Relaxed crystal structures

Ba2PdMoO6 (Fm-3m), relaxed in r2SCAN+U:
{"group": "Fm-3m", "cell": {"a": 8.239}, "sites": [["Ba", "8c", 0.25, 0.25, 0.25], ["Pd", "4b", 0.5, 0.5, 0.5], ["Mo", "4a", 0, 0, 0], ["O", "24e", 0.2328, 0, 0]]}

Ba2AgMoO6 (P4/mnc), relaxed in r2SCAN+U:
{"group": "P4/mnc", "cell": {"a": 5.692, "c": 8.941}, "sites": [["Ag", "2a", 0, 0, 0], ["Ba", "4d", 0, 0.5, 0.25], ["Mo", "2b", 0, 0, 0.5], ["O", "4e", 0, 0, 0.2866], ["O", "8h", 0.2245, 0.3045, 0]]}

Ba3W2Mo2O12 (P-4m2), relaxed in r2SCAN+U:
{"group": "P-4m2", "cell": {"a": 5.71, "c": 8.119}, "sites": [["Ba", "1a", 0, 0, 0], ["Ba", "1b", 0.5, 0.5, 0], ["Ba", "1c", 0.5, 0.5, 0.5], ["W", "2g", 0, 0.5, 0.258], ["Mo", "2g", 0, 0.5, 0.7467], ["O", "2g", 0, 0.5, 0.009], ["O", "2g", 0, 0.5, 0.4867], ["O", "8l", 0.2424, 0.2658, 0.2458]]}

K2WMoO6 (C2/m), relaxed in r2SCAN+U:
{"group": "C2/m", "cell": {"a": 9.729, "b": 5.624, "c": 9.759, "beta": 109.49}, "sites": [["K", "4i", 0.1251, 0, 0.3744], ["K", "4i", 0.3747, 0, 0.124], ["W", "4i", 0.2526, 0, 0.7459], ["Mo", "2a", 0, 0, 0], ["Mo", "2d", 0, 0.5, 0.5], ["O", "4i", 0.1162, 0, 0.8805], ["O", "4i", 0.3691, 0, 0.6319], ["O", "8j", 0.1287, 0.2378, 0.6362], ["O", "8j", 0.1313, 0.2582, 0.1249]]}
